Relaxed structures: P-4m2 HgCdTe2(100) [zincblende (110)] on Pnna GeAsSe(001)

5 cells of HgCdTe2(100) on 3 of GeAsSe(001), with [02-1] along [110]; the film is strained by +4.2% and −1.2% in the plane and −1.9% along its normal. The learned potential PET-MAD placed the film on the substrate, for up to three pairs of terminations. DFT then relaxed up to 6 Å on each side of the interface, with the rest of the substrate held and the rest of the film rigid, and the same atoms of each slab alone.

The interface (48 As, 25 Cd, 48 Ge, 25 Hg, 48 Se and 50 Te atoms), relaxed in r2SCAN+rVV10:
244
Lattice="5.0911 10.1889 0 -10.1823 10.1889 0 0 0 60.48" pbc="T T F"
Se -0.352 1.583 7.713
Se -7.282 8.609 7.711
Se -2.191 8.609 7.711
Se 2.9 8.609 7.711
Se -5.443 11.772 7.713
Se -0.352 11.772 7.713
As -2.943 4.232 7.989
As -4.689 5.965 7.988
As 0.402 5.965 7.988
As -8.034 14.42 7.989
As -2.943 14.42 7.989
As -4.689 16.154 7.988
Ge -6.359 10.189 9.195
Ge -1.268 10.189 9.195
Ge 3.823 10.189 9.195
Ge 1.03 2.556 9.387
Ge -3.57 7.64 9.389
Ge 1.521 7.64 9.389
Ge -4.061 12.745 9.387
Ge 1.03 12.745 9.387
Ge -3.57 17.829 9.389
Ge -1.27 5.096 9.592
Ge -6.361 15.285 9.592
Ge -1.27 15.285 9.592
As -4.686 9.315 10.793
As 0.406 9.315 10.793
As -8.037 11.068 10.788
As -2.946 11.068 10.788
As 2.145 11.068 10.788
As -4.686 19.503 10.793
Se -0.373 3.491 11.067
Se -2.166 6.698 11.067
Se 2.925 6.698 11.067
Se -5.464 13.68 11.067
Se -0.373 13.68 11.067
Se -2.166 16.887 11.067
Se -2.91 3.502 13.69
Se -4.726 6.687 13.69
Se 0.365 6.687 13.69
Se -8.002 13.691 13.69
Se -2.91 13.691 13.69
Se -4.726 16.876 13.69
As -0.4 0.873 13.925
As -7.237 9.316 13.925
As -2.146 9.316 13.925
As 2.945 9.316 13.925
As -5.491 11.062 13.925
As -0.4 11.062 13.925
Ge -3.818 5.094 15.176
Ge 1.273 5.094 15.176
Ge -3.818 15.283 15.176
Ge -1.496 2.547 15.352
Ge -6.141 7.642 15.352
Ge -1.05 7.642 15.352
Ge -6.587 12.736 15.352
Ge -1.496 12.736 15.352
Ge -6.141 17.831 15.352
Ge -8.909 10.189 15.527
Ge -3.818 10.189 15.527
Ge 1.273 10.189 15.527
As -0.4 4.222 16.778
As -2.146 5.967 16.778
As 2.945 5.967 16.778
As -5.491 14.411 16.778
As -0.4 14.411 16.778
As -2.146 16.156 16.778
Se -4.726 8.597 17.013
Se 0.365 8.597 17.013
Se -8.002 11.781 17.013
Se -2.91 11.781 17.013
Se 2.181 11.781 17.013
Se -4.726 18.786 17.013
Se -0.365 1.592 19.612
Se -7.272 8.597 19.612
Se -2.181 8.597 19.612
Se 2.91 8.597 19.612
Se -5.456 11.781 19.612
Se -0.365 11.781 19.612
As -2.945 4.222 19.847
As -4.691 5.967 19.847
As 0.4 5.967 19.847
As -8.037 14.411 19.847
As -2.945 14.411 19.847
As -4.691 16.156 19.847
Ge -6.364 10.189 21.098
Ge -1.273 10.189 21.098
Ge 3.818 10.189 21.098
Ge 1.05 2.547 21.273
Ge -3.595 7.642 21.273
Ge 1.496 7.642 21.273
Ge -4.041 12.736 21.273
Ge 1.05 12.736 21.273
Ge -3.595 17.831 21.273
Ge -1.273 5.094 21.449
Ge -6.364 15.283 21.449
Ge -1.273 15.283 21.449
As -4.691 9.316 22.7
As 0.4 9.316 22.7
As -8.037 11.062 22.7
As -2.945 11.062 22.7
As 2.146 11.062 22.7
As -4.691 19.505 22.7
Se -0.365 3.502 22.935
Se -2.181 6.687 22.935
Se 2.91 6.687 22.935
Se -5.456 13.691 22.935
Se -0.365 13.691 22.935
Se -2.181 16.876 22.935
Se -4.72 6.651 25.515
Se 0.348 6.733 25.536
Se -8.012 13.632 25.548
Se -4.719 16.888 25.511
Se -2.925 3.454 25.586
Se -2.917 13.611 25.565
As -0.389 0.861 25.844
As -7.263 9.334 25.808
As 2.93 9.338 25.839
As -5.495 11.05 25.849
As -2.153 9.32 25.869
As -0.397 11.049 25.886
Ge -3.83 5.08 27.033
Ge 1.266 5.098 26.962
Ge -3.843 15.256 26.976
Ge -6.161 7.605 27.148
Ge -6.133 17.817 27.186
Ge -1.493 2.534 27.251
Ge -1.041 7.631 27.254
Ge -6.611 12.726 27.252
Ge -1.521 12.721 27.279
Ge -8.91 10.176 27.459
Ge -3.843 10.164 27.467
Ge 1.281 10.182 27.491
As -0.369 4.245 28.6
As -2.149 5.941 28.643
As 2.924 5.964 28.574
As -5.499 14.43 28.614
As -2.188 16.144 28.574
As -0.425 14.434 28.65
Se -4.803 8.524 28.867
Se 0.341 8.576 28.948
Se -7.994 11.768 28.947
Se -4.748 18.739 28.9
Se -2.924 11.76 28.957
Se 2.24 11.769 28.957
Te -0.812 3.163 32.049
Te 0.194 11.354 32.011
Te -3.82 9.329 32.125
Te -6.927 15.407 32.09
Te -2.826 17.484 32.056
Cd 0.589 5.425 32.835
Cd -6.492 9.551 32.821
Cd -2.434 11.608 32.839
Cd 1.621 13.591 32.81
Cd -5.491 17.683 32.805
Hg -0.153 1.812 34.408
Hg -3.149 7.916 34.437
Hg 0.878 10.018 34.371
Hg -6.233 14.036 34.422
Hg -2.151 16.123 34.398
Te -4.432 5.355 34.53
Te -0.341 7.406 34.534
Te 3.692 9.425 34.53
Te -7.507 11.475 34.542
Te -3.411 13.544 34.552
Te -0.855 3.29 36.766
Cd -3.646 3.783 36.765
Cd 0.427 5.821 36.765
Te -3.909 9.404 36.766
Cd -6.701 9.897 36.765
Te 0.164 11.441 36.766
Cd -2.628 11.934 36.765
Te -6.964 15.517 36.766
Te -2.891 17.555 36.766
Cd -5.682 18.048 36.765
Hg -0.068 1.754 39.027
Te -4.402 5.321 39.026
Te -0.329 7.359 39.026
Hg -3.123 7.867 39.027
Te 3.744 9.396 39.026
Hg 0.95 9.905 39.027
Te -7.457 11.434 39.026
Te -3.384 13.472 39.026
Hg -6.177 13.98 39.027
Hg -2.104 16.018 39.027
Te -0.855 3.29 41.287
Cd -3.646 3.783 41.286
Cd 0.427 5.821 41.286
Te -3.909 9.404 41.287
Cd -6.701 9.897 41.286
Te 0.164 11.441 41.287
Cd -2.628 11.934 41.286
Te -6.964 15.517 41.287
Te -2.891 17.555 41.287
Cd -5.682 18.048 41.286
Hg -0.068 1.754 43.548
Te -4.402 5.321 43.547
Te -0.329 7.359 43.547
Hg -3.123 7.867 43.548
Te 3.744 9.396 43.547
Hg 0.95 9.905 43.548
Te -7.457 11.434 43.547
Te -3.384 13.472 43.547
Hg -6.177 13.98 43.548
Hg -2.104 16.018 43.548
Te -0.855 3.29 45.808
Cd -3.646 3.783 45.807
Cd 0.427 5.821 45.807
Te -3.909 9.404 45.808
Cd -6.701 9.897 45.807
Te 0.164 11.441 45.808
Cd -2.628 11.934 45.807
Te -6.964 15.517 45.808
Te -2.891 17.555 45.808
Cd -5.682 18.048 45.807
Hg -0.068 1.754 48.068
Te -4.402 5.321 48.068
Te -0.329 7.359 48.068
Hg -3.123 7.867 48.068
Te 3.744 9.396 48.068
Hg 0.95 9.905 48.068
Te -7.457 11.434 48.068
Te -3.384 13.472 48.068
Hg -6.177 13.98 48.068
Hg -2.104 16.018 48.068
Te -0.871 3.34 50.314
Te -3.926 9.454 50.314
Te 0.147 11.491 50.314
Te -6.981 15.567 50.314
Te -2.908 17.605 50.314
Cd -3.671 3.85 50.402
Cd 0.402 5.888 50.402
Cd -6.725 9.963 50.402
Cd -2.652 12.001 50.402
Cd -5.707 18.114 50.402
Hg 0.141 1.36 51.972
Hg -2.914 7.473 51.972
Hg 1.159 9.511 51.972
Hg -5.968 13.587 51.972
Hg -1.895 15.624 51.972
Te -4.346 5.232 52.774
Te -0.274 7.27 52.774
Te 3.799 9.307 52.774
Te -7.401 11.345 52.774
Te -3.328 13.383 52.774

The strained slab of P-4m2 HgCdTe2(100) [zincblende (110)] alone (25 Cd, 25 Hg and 50 Te atoms), relaxed in r2SCAN+rVV10:
100
Lattice="5.0911 10.1889 0 -10.1823 10.1889 0 0 0 34.56" pbc="T T F"
Te -0.804 3.189 6.915
Te -3.858 9.3 6.915
Te 0.213 11.339 6.915
Te -6.912 15.414 6.913
Te -2.839 17.452 6.913
Cd 0.624 5.427 7.743
Cd -6.505 9.503 7.742
Cd -2.432 11.539 7.745
Cd 1.641 13.578 7.743
Cd -5.485 17.655 7.743
Hg -0.116 1.829 9.263
Hg -3.171 7.942 9.264
Hg 0.901 9.983 9.262
Hg -6.225 14.057 9.262
Hg -2.154 16.095 9.261
Te -4.437 5.363 9.428
Te -0.361 7.402 9.428
Te 3.709 9.439 9.427
Te -7.489 11.478 9.428
Te -3.417 13.516 9.428
Te -0.856 3.279 11.639
Cd -3.647 3.772 11.638
Cd 0.426 5.81 11.638
Te -3.91 9.393 11.639
Cd -6.702 9.886 11.638
Te 0.163 11.43 11.639
Cd -2.629 11.923 11.638
Te -6.965 15.506 11.639
Te -2.892 17.544 11.639
Cd -5.683 18.037 11.638
Hg -0.069 1.743 13.899
Te -4.403 5.31 13.899
Te -0.33 7.348 13.899
Hg -3.124 7.856 13.899
Te 3.743 9.385 13.899
Hg 0.949 9.894 13.899
Te -7.458 11.423 13.899
Te -3.385 13.461 13.899
Hg -6.178 13.97 13.899
Hg -2.105 16.007 13.899
Te -0.856 3.279 16.16
Cd -3.647 3.772 16.159
Cd 0.426 5.81 16.159
Te -3.91 9.393 16.16
Cd -6.702 9.886 16.159
Te 0.163 11.43 16.16
Cd -2.629 11.923 16.159
Te -6.965 15.506 16.16
Te -2.892 17.544 16.16
Cd -5.683 18.037 16.159
Hg -0.069 1.743 18.42
Te -4.403 5.31 18.42
Te -0.33 7.348 18.42
Hg -3.124 7.856 18.42
Te 3.743 9.385 18.42
Hg 0.949 9.894 18.42
Te -7.458 11.423 18.42
Te -3.385 13.461 18.42
Hg -6.178 13.97 18.42
Hg -2.105 16.007 18.42
Te -0.856 3.279 20.681
Cd -3.647 3.772 20.68
Cd 0.426 5.81 20.68
Te -3.91 9.393 20.681
Cd -6.702 9.886 20.68
Te 0.163 11.43 20.681
Cd -2.629 11.923 20.68
Te -6.965 15.506 20.681
Te -2.892 17.544 20.681
Cd -5.683 18.037 20.68
Hg -0.069 1.743 22.941
Te -4.403 5.31 22.941
Te -0.33 7.348 22.941
Hg -3.124 7.856 22.941
Te 3.743 9.385 22.941
Hg 0.949 9.894 22.941
Te -7.458 11.423 22.941
Te -3.385 13.461 22.941
Hg -6.178 13.97 22.941
Hg -2.105 16.007 22.941
Te -0.872 3.329 25.187
Te -3.927 9.443 25.187
Te 0.146 11.48 25.187
Te -6.982 15.556 25.187
Te -2.909 17.594 25.187
Cd -3.672 3.839 25.275
Cd 0.401 5.877 25.275
Cd -6.726 9.952 25.275
Cd -2.654 11.99 25.275
Cd -5.708 18.103 25.275
Hg 0.14 1.349 26.845
Hg -2.915 7.462 26.845
Hg 1.158 9.5 26.845
Hg -5.969 13.576 26.845
Hg -1.896 15.613 26.845
Te -4.348 5.221 27.647
Te -0.275 7.259 27.647
Te 3.798 9.296 27.647
Te -7.402 11.334 27.647
Te -3.329 13.372 27.647

The interface (48 As, 25 Cd, 48 Ge, 25 Hg, 48 Se and 50 Te atoms), relaxed in r2SCAN+rVV10:
244
Lattice="5.0911 10.1889 0 -10.1823 10.1889 0 0 0 60.48" pbc="T T F"
Se -0.352 1.583 7.687
Se -7.282 8.609 7.685
Se -2.191 8.609 7.685
Se 2.9 8.609 7.685
Se -5.443 11.772 7.687
Se -0.352 11.772 7.687
As -2.943 4.232 7.963
As -4.689 5.965 7.962
As 0.402 5.965 7.962
As -8.034 14.42 7.963
As -2.943 14.42 7.963
As -4.689 16.154 7.962
Ge -6.359 10.189 9.169
Ge -1.268 10.189 9.169
Ge 3.823 10.189 9.169
Ge 1.03 2.556 9.361
Ge -3.57 7.64 9.363
Ge 1.521 7.64 9.363
Ge -4.061 12.745 9.361
Ge 1.03 12.745 9.361
Ge -3.57 17.829 9.363
Ge -1.27 5.096 9.566
Ge -6.361 15.285 9.566
Ge -1.27 15.285 9.566
As -4.686 9.315 10.767
As 0.406 9.315 10.767
As -8.037 11.068 10.762
As -2.946 11.068 10.762
As 2.145 11.068 10.762
As -4.686 19.503 10.767
Se -0.373 3.491 11.041
Se -2.166 6.698 11.041
Se 2.925 6.698 11.041
Se -5.464 13.68 11.041
Se -0.373 13.68 11.041
Se -2.166 16.887 11.041
Se -2.91 3.502 13.664
Se -4.726 6.687 13.664
Se 0.365 6.687 13.664
Se -8.002 13.691 13.664
Se -2.91 13.691 13.664
Se -4.726 16.876 13.664
As -0.4 0.873 13.899
As -7.237 9.316 13.899
As -2.146 9.316 13.899
As 2.945 9.316 13.899
As -5.491 11.062 13.899
As -0.4 11.062 13.899
Ge -3.818 5.094 15.15
Ge 1.273 5.094 15.15
Ge -3.818 15.283 15.15
Ge -1.496 2.547 15.325
Ge -6.141 7.642 15.325
Ge -1.05 7.642 15.325
Ge -6.587 12.736 15.325
Ge -1.496 12.736 15.325
Ge -6.141 17.831 15.325
Ge -8.909 10.189 15.501
Ge -3.818 10.189 15.501
Ge 1.273 10.189 15.501
As -0.4 4.222 16.752
As -2.146 5.967 16.752
As 2.945 5.967 16.752
As -5.491 14.411 16.752
As -0.4 14.411 16.752
As -2.146 16.156 16.752
Se -4.726 8.597 16.987
Se 0.365 8.597 16.987
Se -8.002 11.781 16.987
Se -2.91 11.781 16.987
Se 2.181 11.781 16.987
Se -4.726 18.786 16.987
Se -0.365 1.592 19.586
Se -7.272 8.597 19.586
Se -2.181 8.597 19.586
Se 2.91 8.597 19.586
Se -5.456 11.781 19.586
Se -0.365 11.781 19.586
As -2.945 4.222 19.821
As -4.691 5.967 19.821
As 0.4 5.967 19.821
As -8.037 14.411 19.821
As -2.945 14.411 19.821
As -4.691 16.156 19.821
Ge -6.364 10.189 21.071
Ge -1.273 10.189 21.071
Ge 3.818 10.189 21.071
Ge 1.05 2.547 21.247
Ge -3.595 7.642 21.247
Ge 1.496 7.642 21.247
Ge -4.041 12.736 21.247
Ge 1.05 12.736 21.247
Ge -3.595 17.831 21.247
Ge -1.273 5.094 21.423
Ge -6.364 15.283 21.423
Ge -1.273 15.283 21.423
As -4.691 9.316 22.673
As 0.4 9.316 22.673
As -8.037 11.062 22.673
As -2.945 11.062 22.673
As 2.146 11.062 22.673
As -4.691 19.505 22.673
Se -0.365 3.502 22.908
Se -2.181 6.687 22.908
Se 2.91 6.687 22.908
Se -5.456 13.691 22.908
Se -0.365 13.691 22.908
Se -2.181 16.876 22.908
Se -2.921 3.473 25.535
Se -4.714 6.676 25.508
Se 0.359 6.724 25.537
Se -8.028 13.638 25.524
Se -2.916 13.594 25.51
Se -4.742 16.899 25.493
As -0.392 0.844 25.824
As -7.267 9.324 25.792
As -2.156 9.308 25.84
As 2.93 9.317 25.841
As -5.493 11.033 25.812
As -0.397 11.035 25.854
Ge -3.841 15.247 26.913
Ge -3.831 5.079 27.003
Ge 1.273 5.092 26.968
Ge -6.164 7.61 27.146
Ge -1.495 2.545 27.198
Ge -1.045 7.629 27.238
Ge -6.609 12.716 27.201
Ge -1.524 12.715 27.235
Ge -6.13 17.807 27.205
Ge -8.91 10.172 27.445
Ge -3.842 10.16 27.443
Ge 1.273 10.18 27.472
As -2.202 16.125 28.527
As -0.384 4.235 28.584
As -2.157 5.936 28.62
As 2.945 5.931 28.584
As -5.473 14.4 28.558
As -0.431 14.424 28.61
Se -4.808 8.54 28.867
Se 0.329 8.582 28.936
Se -7.976 11.771 28.912
Se -2.918 11.759 28.922
Se 2.235 11.794 28.908
Se -4.736 18.743 28.903
Te -0.239 2.731 32.06
Te -3.224 8.893 32.086
Te 0.764 10.922 32.083
Te -6.346 15.003 32.127
Te -2.235 17.087 32.092
Hg -4.888 17.247 32.844
Hg -2.88 2.955 32.856
Hg 1.17 4.97 32.854
Hg -5.862 9.123 32.858
Hg -1.865 11.156 32.881
Cd 0.446 1.377 34.422
Cd -2.58 7.495 34.432
Cd 1.47 9.532 34.418
Cd -5.647 13.598 34.445
Cd -1.559 15.675 34.418
Te -3.857 4.953 34.521
Te 0.211 6.98 34.519
Te 4.27 9.023 34.525
Te -6.928 11.069 34.529
Te -2.845 13.134 34.542
Te -0.27 2.864 36.758
Hg -3.063 3.373 36.758
Hg 1.01 5.411 36.758
Te -3.324 8.977 36.758
Hg -6.118 9.486 36.758
Te 0.749 11.015 36.758
Hg -2.045 11.524 36.758
Te -6.379 15.091 36.758
Te -2.306 17.129 36.758
Hg -5.099 17.637 36.758
Cd 0.487 1.327 39.017
Te -3.85 4.909 39.018
Te 0.223 6.947 39.018
Cd -2.568 7.44 39.017
Te 4.296 8.985 39.018
Cd 1.505 9.478 39.017
Te -6.904 11.023 39.018
Te -2.831 13.061 39.018
Cd -5.623 13.553 39.017
Cd -1.55 15.591 39.017
Te -0.27 2.864 41.278
Hg -3.063 3.373 41.279
Hg 1.01 5.411 41.279
Te -3.324 8.977 41.278
Hg -6.118 9.486 41.279
Te 0.749 11.015 41.278
Hg -2.045 11.524 41.279
Te -6.379 15.091 41.278
Te -2.306 17.129 41.278
Hg -5.099 17.637 41.279
Cd 0.487 1.327 43.538
Te -3.85 4.909 43.539
Te 0.223 6.947 43.539
Cd -2.568 7.44 43.538
Te 4.296 8.985 43.539
Cd 1.505 9.478 43.538
Te -6.904 11.023 43.539
Te -2.831 13.061 43.539
Cd -5.623 13.553 43.538
Cd -1.55 15.591 43.538
Te -0.27 2.864 45.799
Hg -3.063 3.373 45.8
Hg 1.01 5.411 45.8
Te -3.324 8.977 45.799
Hg -6.118 9.486 45.8
Te 0.749 11.015 45.799
Hg -2.045 11.524 45.8
Te -6.379 15.091 45.799
Te -2.306 17.129 45.799
Hg -5.099 17.637 45.8
Cd 0.487 1.327 48.059
Te -3.85 4.909 48.06
Te 0.223 6.947 48.06
Cd -2.568 7.44 48.059
Te 4.296 8.985 48.06
Cd 1.505 9.478 48.059
Te -6.904 11.023 48.06
Te -2.831 13.061 48.06
Cd -5.623 13.553 48.059
Cd -1.55 15.591 48.059
Te -0.301 2.917 50.275
Te -3.356 9.03 50.275
Te 0.717 11.068 50.275
Te -6.41 15.143 50.275
Te -2.338 17.181 50.275
Hg -3.112 3.461 50.44
Hg 0.961 5.498 50.44
Hg -6.167 9.574 50.44
Hg -2.094 11.612 50.44
Hg -5.148 17.725 50.44
Cd -2.37 7.055 51.958
Cd 1.702 9.093 51.958
Cd -9.498 11.13 51.958
Cd -5.425 13.168 51.958
Cd -1.352 15.206 51.958
Te -3.799 4.818 52.788
Te 0.274 6.856 52.788
Te 4.347 8.893 52.788
Te -6.853 10.931 52.788
Te -2.781 12.969 52.788

The strained slab of P-4m2 HgCdTe2(100) [zincblende (110)] alone (25 Cd, 25 Hg and 50 Te atoms), relaxed in r2SCAN+rVV10:
100
Lattice="5.0911 10.1889 0 -10.1823 10.1889 0 0 0 34.56" pbc="T T F"
Te -0.233 2.787 6.926
Te -3.288 8.9 6.926
Te 0.785 10.938 6.926
Te -6.343 15.013 6.926
Te -2.27 17.051 6.926
Hg -2.866 2.965 7.746
Hg 1.206 5.003 7.745
Hg -5.921 9.078 7.745
Hg -1.848 11.115 7.745
Hg -4.903 17.229 7.745
Cd 0.452 1.391 9.268
Cd -2.603 7.505 9.268
Cd 1.47 9.543 9.268
Cd -5.657 13.618 9.268
Cd -1.584 15.656 9.268
Te -3.875 4.96 9.392
Te 0.197 6.998 9.392
Te 4.27 9.036 9.392
Te -6.93 11.074 9.392
Te -2.857 13.111 9.392
Te -0.279 2.86 11.614
Hg -3.072 3.368 11.615
Hg 1 5.406 11.615
Te -3.334 8.973 11.614
Hg -6.127 9.482 11.615
Te 0.739 11.011 11.614
Hg -2.054 11.52 11.615
Te -6.388 15.086 11.614
Te -2.315 17.124 11.614
Hg -5.109 17.633 11.615
Cd 0.477 1.322 13.874
Te -3.859 4.905 13.875
Te 0.214 6.943 13.875
Cd -2.577 7.436 13.874
Te 4.287 8.981 13.875
Cd 1.495 9.474 13.874
Te -6.914 11.018 13.875
Te -2.841 13.056 13.875
Cd -5.632 13.549 13.874
Cd -1.559 15.587 13.874
Te -0.279 2.86 16.135
Hg -3.072 3.368 16.136
Hg 1 5.406 16.136
Te -3.334 8.973 16.135
Hg -6.127 9.482 16.136
Te 0.739 11.011 16.135
Hg -2.054 11.52 16.136
Te -6.388 15.086 16.135
Te -2.315 17.124 16.135
Hg -5.109 17.633 16.136
Cd 0.477 1.322 18.395
Te -3.859 4.905 18.396
Te 0.214 6.943 18.396
Cd -2.577 7.436 18.395
Te 4.287 8.981 18.396
Cd 1.495 9.474 18.395
Te -6.914 11.018 18.396
Te -2.841 13.056 18.396
Cd -5.632 13.549 18.395
Cd -1.559 15.587 18.395
Te -0.279 2.86 20.656
Hg -3.072 3.368 20.657
Hg 1 5.406 20.657
Te -3.334 8.973 20.656
Hg -6.127 9.482 20.657
Te 0.739 11.011 20.656
Hg -2.054 11.52 20.657
Te -6.388 15.086 20.656
Te -2.315 17.124 20.656
Hg -5.109 17.633 20.657
Cd 0.477 1.322 22.916
Te -3.859 4.905 22.917
Te 0.214 6.943 22.917
Cd -2.577 7.436 22.916
Te 4.287 8.981 22.917
Cd 1.495 9.474 22.916
Te -6.914 11.018 22.917
Te -2.841 13.056 22.917
Cd -5.632 13.549 22.916
Cd -1.559 15.587 22.916
Te -0.311 2.912 25.132
Te -3.365 9.026 25.132
Te 0.708 11.064 25.132
Te -6.42 15.139 25.132
Te -2.347 17.177 25.132
Hg -3.121 3.456 25.297
Hg 0.952 5.494 25.297
Hg -6.176 9.569 25.297
Hg -2.103 11.607 25.297
Hg -5.158 17.721 25.297
Cd -2.38 7.05 26.815
Cd 1.693 9.088 26.815
Cd -9.507 11.126 26.815
Cd -5.434 13.164 26.815
Cd -1.362 15.202 26.815
Te -3.808 4.814 27.645
Te 0.265 6.851 27.645
Te 4.338 8.889 27.645
Te -6.863 10.927 27.645
Te -2.79 12.965 27.645
